Relaxed surfaces of Sc3ZnO (Pm-3m)

Miller indices refer to the conventional cell with roughly a = 4.4 Å. A slab's termination, or an adsorbate's site, needn't be the most stable one. Unless it was free, the lattice is the bulk crystal's, which may come from another functional.

A (100) slab with H added as an adsorbate (HO4Sc12Zn4), relaxed in RPBE with the first 10 atoms held:
21
Lattice="4.4159 4.4159 0 -4.4159 4.4159 0 0 0 21.5239" pbc="T T F"
Sc -2.208 2.208 6.195
Sc 2.208 2.208 6.195
Zn 0 0 6.528
Zn 0 4.416 6.528
O -2.208 2.208 8.408
Sc 0 2.208 8.408
O 2.208 2.208 8.408
Sc -2.208 4.416 8.408
Sc 2.208 4.416 8.408
Sc 0 6.624 8.408
Zn 0 0 10.638
Sc -2.208 2.208 10.629
Sc -2.207 6.623 10.629
Zn 0 4.416 10.699
Sc 0 2.219 12.787
Sc -2.198 4.416 12.789
Sc 2.197 4.416 12.787
Sc 0 6.614 12.789
O -2.208 2.208 12.93
O 2.208 2.208 12.93
H -0.003 0.003 13.631

A (100) slab with H added as an adsorbate (HO4Sc12Zn4), relaxed in RPBE with the first 10 atoms held:
21
Lattice="4.4159 4.4159 0 -4.4159 4.4159 0 0 0 21.5239" pbc="T T F"
O -2.208 2.208 6.144
O 2.208 2.208 6.144
Sc 0 2.208 6.225
Sc -2.208 4.416 6.225
Sc 2.208 4.416 6.225
Sc 0 6.624 6.225
Zn 0 0 8.408
Sc -2.208 2.208 8.408
Sc 2.208 2.208 8.408
Zn 0 4.416 8.408
Sc -0.005 2.224 10.576
O 2.208 2.208 10.626
Sc -2.192 4.411 10.576
O 2.202 6.618 10.61
Sc 2.211 4.411 10.711
Sc -0.005 6.627 10.711
Zn -0.023 4.392 12.49
Zn 4.406 4.406 12.615
Sc -2.165 2.251 12.842
Sc 2.02 2.02 12.916
H 0.764 0.764 13.986

A (100) slab with OH added as an adsorbate (HO5Sc12Zn4), relaxed in RPBE with the first 10 atoms held:
22
Lattice="4.4159 4.4159 0 -4.4159 4.4159 0 0 0 21.5239" pbc="T T F"
Sc -2.208 2.208 6.195
Sc 2.208 2.208 6.195
Zn 0 0 6.528
Zn 0 4.416 6.528
O -2.208 2.208 8.408
Sc 0 2.208 8.408
O 2.208 2.208 8.408
Sc -2.208 4.416 8.408
Sc 2.208 4.416 8.408
Sc 0 6.624 8.408
Zn 0 0 10.617
Sc -2.208 2.208 10.633
Sc 2.208 2.208 10.633
Zn 0 4.416 10.718
Sc 0 2.202 12.808
Sc -2.213 4.416 12.808
Sc 2.214 4.416 12.808
Sc 0 6.629 12.808
O -2.208 2.208 12.93
O 2.208 2.208 12.93
O 0 0.002 13.851
H 0 0.003 14.831

A (100) slab with OH added as an adsorbate (HO5Sc12Zn4), relaxed in RPBE with the first 10 atoms held:
22
Lattice="4.4159 4.4159 0 -4.4159 4.4159 0 0 0 21.5239" pbc="T T F"
O -2.208 2.208 6.144
O 2.208 2.208 6.144
Sc 0 2.208 6.225
Sc -2.208 4.416 6.225
Sc 2.208 4.416 6.225
Sc 0 6.624 6.225
Zn 0 0 8.408
Sc -2.208 2.208 8.408
Sc 2.208 2.208 8.408
Zn 0 4.416 8.408
O -2.208 2.208 10.594
Sc -0.006 2.208 10.647
O 2.208 2.208 10.591
Sc -2.208 4.41 10.647
Sc 2.208 4.421 10.647
Sc 0.005 6.624 10.647
Zn 0 0 12.458
Zn 0 4.416 12.458
Sc 2.208 2.208 12.809
Sc -2.208 2.208 13.098
O 2.204 6.624 14.975
H 2.188 6.624 15.937
